Relaxed structures: R-3m CuAlO2(01-12) on Fd-3m Si(110)

4 cells of CuAlO2(01-12) on 3 of Si(110), with [2-1-10] along [001]; the film is strained by −2.0% and −4.2% in the plane and +2.1% along its normal. The learned potential PET-MAD placed the film on the substrate, for up to three pairs of terminations. DFT then relaxed up to 6 Å on each side of the interface, with the rest of the substrate held and the rest of the film rigid, and the same atoms of each slab alone.

The interface (32 Al, 32 Cu, 6 H, 64 O and 72 Si atoms), relaxed in r2SCAN+rVV10:
206
Lattice="0 5.431 0 -11.5209 0 0 0 0 56" pbc="T T F"
H -11.513 2.223 6.798
H -7.673 2.223 6.798
H -3.832 2.223 6.798
H -9.589 4.58 6.798
H -5.749 4.58 6.798
H -1.909 4.58 6.798
Si -9.593 0.02 8.013
Si -5.753 0.02 8.013
Si -1.913 0.02 8.013
Si -11.513 1.355 8.014
Si -7.672 1.355 8.014
Si -3.832 1.355 8.014
Si -11.515 2.723 9.914
Si -7.675 2.723 9.914
Si -3.834 2.723 9.914
Si -9.594 4.077 9.912
Si -5.754 4.077 9.912
Si -1.914 4.077 9.912
Si -9.599 0.004 11.828
Si -5.758 0.004 11.828
Si -1.918 0.004 11.828
Si -11.517 1.359 11.826
Si -7.677 1.359 11.826
Si -3.836 1.359 11.826
Si -7.681 2.716 13.741
Si -3.84 2.716 13.741
Si 0 2.716 13.741
Si -9.601 4.073 13.741
Si -5.76 4.073 13.741
Si -1.92 4.073 13.741
Si -9.601 0 15.661
Si -5.76 0 15.661
Si -1.92 0 15.661
Si -7.681 1.358 15.661
Si -3.84 1.358 15.661
Si 0 1.358 15.661
Si -7.681 2.716 17.581
Si -3.84 2.716 17.581
Si 0 2.716 17.581
Si -9.601 4.073 17.581
Si -5.76 4.073 17.581
Si -1.92 4.073 17.581
Si -9.601 0 19.501
Si -5.76 0 19.501
Si -1.92 0 19.501
Si -7.681 1.358 19.501
Si -3.84 1.358 19.501
Si 0 1.358 19.501
Si -7.681 2.716 21.422
Si -3.84 2.716 21.422
Si 0 2.716 21.422
Si -9.601 4.073 21.422
Si -5.76 4.073 21.422
Si -1.92 4.073 21.422
Si -9.601 0 23.342
Si -5.76 0 23.342
Si -1.92 0 23.342
Si -7.681 1.358 23.342
Si -3.84 1.358 23.342
Si 0 1.358 23.342
Si 0.001 2.731 25.232
Si -5.76 4.058 25.233
Si -7.699 2.719 25.267
Si -3.843 2.702 25.302
Si -9.603 4.088 25.304
Si -1.939 4.069 25.264
Si -5.765 0.032 27.102
Si -0.009 1.327 27.1
Si -1.951 0.01 27.192
Si -7.712 1.345 27.198
Si -3.856 1.393 27.29
Si -9.621 5.397 27.292
Si -0.033 2.623 29.015
Si -5.783 4.162 29.016
Si -7.615 2.747 29.106
Si -1.852 4.057 29.109
Si -3.856 2.815 29.24
Si -9.627 3.969 29.239
Cu -6.829 0.641 29.72
Cu -1.089 0.735 29.775
O -4.042 2.126 30.79
O -9.806 4.646 30.794
O -9.456 1.969 31.306
O -3.696 4.798 31.31
Cu -7.652 2.007 31.636
Cu -1.896 4.759 31.656
Al -10.57 0.653 31.797
Al -4.816 0.682 31.792
Al -10.551 3.287 31.886
Al -4.79 3.478 31.887
O -0.189 1.981 32.367
O -5.926 2.074 32.36
O -0.165 4.691 32.364
O -5.95 4.782 32.368
O -10 0.605 33.626
O -4.241 0.729 33.624
O -9.998 3.374 33.657
O -4.237 3.39 33.657
Cu -8.271 0.668 34.234
Cu -2.512 0.665 34.232
Al -11.178 1.991 34.167
Al -5.391 2.046 34.221
Al -11.151 4.718 34.221
Al -5.418 4.774 34.167
Cu -8.266 3.362 34.256
Cu -2.506 3.402 34.255
O -0.761 0.642 34.783
O -6.521 0.692 34.783
O -6.514 3.399 34.783
O -0.754 3.366 34.783
O -10.609 2.015 36.046
O -4.848 4.748 36.046
O -4.848 2.029 36.064
O -10.609 4.734 36.064
Al -5.98 0.667 36.622
Al -0.22 0.667 36.622
Cu -8.859 2.022 36.618
Cu -3.099 2.022 36.618
Al -5.98 3.382 36.622
Al -0.22 3.382 36.622
Cu -8.859 4.737 36.618
Cu -3.099 4.737 36.618
O -7.12 2.032 37.171
O -1.36 2.032 37.171
O -7.12 4.747 37.171
O -1.36 4.747 37.171
O -11.27 0.661 38.481
O -5.509 0.661 38.481
O -11.27 3.376 38.481
O -5.509 3.376 38.481
Cu -9.528 0.664 39.027
Cu -3.768 0.664 39.027
Al -6.649 2.025 39.03
Al -0.889 2.025 39.03
Cu -9.528 3.38 39.027
Cu -3.768 3.38 39.027
Al -6.649 4.74 39.03
Al -0.889 4.74 39.03
O -7.789 0.674 39.579
O -2.029 0.674 39.579
O -7.789 3.389 39.579
O -2.029 3.389 39.579
O -6.178 2.018 40.889
O -0.418 2.018 40.889
O -6.178 4.734 40.889
O -0.418 4.734 40.889
Al -7.318 0.667 41.438
Al -1.558 0.667 41.438
Cu -10.197 2.022 41.435
Cu -4.437 2.022 41.435
Al -7.318 3.382 41.438
Al -1.558 3.382 41.438
Cu -10.197 4.737 41.435
Cu -4.437 4.737 41.435
O -8.458 2.032 41.987
O -2.698 2.032 41.987
O -8.458 4.747 41.987
O -2.698 4.747 41.987
O -6.847 0.661 43.297
O -1.087 0.661 43.297
O -6.847 3.376 43.297
O -1.087 3.376 43.297
Cu -10.866 0.664 43.843
Cu -5.106 0.664 43.843
Al -7.987 2.025 43.846
Al -2.227 2.025 43.846
Cu -10.866 3.38 43.843
Cu -5.106 3.38 43.843
Al -7.987 4.74 43.846
Al -2.227 4.74 43.846
O -9.116 0.667 44.399
O -3.356 0.667 44.399
O -9.116 3.382 44.399
O -3.356 3.382 44.399
O -7.478 2.024 45.704
O -1.717 2.024 45.704
O -7.478 4.739 45.704
O -1.717 4.739 45.704
Cu -11.496 2.021 46.239
Cu -5.736 2.021 46.239
Cu -11.496 4.737 46.239
Cu -5.736 4.737 46.239
Al -8.598 0.667 46.262
Al -2.837 0.667 46.262
Al -8.598 3.382 46.262
Al -2.837 3.382 46.262
O -9.745 2.024 46.765
O -3.984 2.024 46.765
O -9.745 4.739 46.765
O -3.984 4.739 46.765
O -8.154 0.665 48.199
O -2.393 0.665 48.199
O -8.154 3.381 48.199
O -2.393 3.381 48.199
Al -9.416 2.024 48.601
Al -3.655 2.024 48.601
Al -9.416 4.74 48.601
Al -3.655 4.74 48.601
Cu -6.369 0.663 48.696
Cu -0.609 0.663 48.696
Cu -6.369 3.378 48.696
Cu -0.609 3.378 48.696
O -10.374 0.666 49.237
O -4.614 0.666 49.237
O -10.374 3.381 49.237
O -4.614 3.381 49.237

The strained slab of R-3m CuAlO2(01-12) alone (32 Al, 32 Cu and 64 O atoms), relaxed in r2SCAN+rVV10:
128
Lattice="0 5.431 0 -11.5209 0 0 0 0 32" pbc="T T F"
O -9.458 2.027 6.993
O -3.698 2.027 6.993
O -9.458 4.742 6.993
O -3.697 4.742 6.993
Al -10.413 0.669 7.633
Al -4.653 0.669 7.633
Cu -7.709 2.026 7.555
Cu -1.948 2.026 7.555
Al -10.413 3.385 7.633
Al -4.653 3.385 7.633
Cu -7.709 4.742 7.555
Cu -1.948 4.742 7.555
O -5.92 2.027 8.035
O -0.16 2.027 8.035
O -5.92 4.742 8.035
O -0.16 4.742 8.035
O -10.08 0.669 9.458
O -4.319 0.669 9.458
O -10.08 3.385 9.458
O -4.319 3.385 9.458
Cu -8.329 0.669 9.992
Cu -2.568 0.669 9.992
Al -11.228 2.027 9.966
Al -5.468 2.027 9.966
Cu -8.329 3.385 9.992
Cu -2.568 3.385 9.992
Al -11.228 4.743 9.966
Al -5.468 4.743 9.966
O -6.584 0.67 10.527
O -0.824 0.67 10.527
O -6.584 3.385 10.527
O -0.823 3.385 10.527
O -10.698 2.027 11.826
O -4.937 2.027 11.826
O -10.698 4.742 11.826
O -4.937 4.742 11.826
Al -6.067 0.67 12.387
Al -0.306 0.67 12.387
Cu -8.946 2.025 12.384
Cu -3.185 2.025 12.384
Al -6.067 3.386 12.387
Al -0.306 3.386 12.387
Cu -8.946 4.741 12.384
Cu -3.185 4.741 12.384
O -7.207 2.035 12.937
O -1.446 2.035 12.937
O -7.207 4.75 12.937
O -1.446 4.75 12.937
O -11.356 0.664 14.247
O -5.596 0.664 14.247
O -11.356 3.379 14.247
O -5.596 3.379 14.247
Cu -9.615 0.668 14.793
Cu -3.854 0.668 14.793
Al -6.736 2.028 14.796
Al -0.975 2.028 14.796
Cu -9.615 3.383 14.793
Cu -3.854 3.383 14.793
Al -6.736 4.743 14.796
Al -0.975 4.743 14.796
O -7.876 0.677 15.345
O -2.115 0.677 15.345
O -7.876 3.393 15.345
O -2.115 3.393 15.345
O -6.265 2.022 16.655
O -0.504 2.022 16.655
O -6.265 4.737 16.655
O -0.504 4.737 16.655
Al -7.405 0.67 17.204
Al -1.644 0.67 17.204
Cu -10.284 2.025 17.201
Cu -4.523 2.025 17.201
Al -7.405 3.386 17.204
Al -1.644 3.386 17.204
Cu -10.284 4.741 17.201
Cu -4.523 4.741 17.201
O -8.545 2.035 17.753
O -2.784 2.035 17.753
O -8.545 4.75 17.753
O -2.784 4.75 17.753
O -6.934 0.664 19.063
O -1.173 0.664 19.063
O -6.934 3.379 19.063
O -1.173 3.379 19.063
Cu -10.953 0.668 19.609
Cu -5.192 0.668 19.609
Al -8.074 2.028 19.612
Al -2.313 2.028 19.612
Cu -10.953 3.383 19.609
Cu -5.192 3.383 19.609
Al -8.074 4.743 19.612
Al -2.313 4.743 19.612
O -9.203 0.67 20.165
O -3.443 0.67 20.165
O -9.203 3.386 20.165
O -3.443 3.386 20.165
O -7.565 2.027 21.47
O -1.804 2.027 21.47
O -7.565 4.742 21.47
O -1.804 4.742 21.47
Al -8.684 0.67 22.028
Al -2.924 0.67 22.028
Cu -5.822 2.024 22.005
Cu -0.062 2.024 22.005
Al -8.684 3.385 22.028
Al -2.924 3.385 22.028
Cu -5.822 4.74 22.005
Cu -0.062 4.74 22.005
O -9.831 2.027 22.531
O -4.071 2.027 22.531
O -9.831 4.743 22.531
O -4.071 4.743 22.531
O -8.24 0.669 23.965
O -2.48 0.669 23.965
O -8.24 3.384 23.965
O -2.48 3.384 23.965
Al -9.502 2.028 24.367
Al -3.742 2.028 24.367
Al -9.502 4.743 24.367
Al -3.742 4.743 24.367
Cu -6.456 0.666 24.462
Cu -0.696 0.666 24.462
Cu -6.456 3.382 24.462
Cu -0.696 3.382 24.462
O -10.461 0.669 25.003
O -4.7 0.669 25.003
O -10.461 3.385 25.003
O -4.7 3.385 25.003
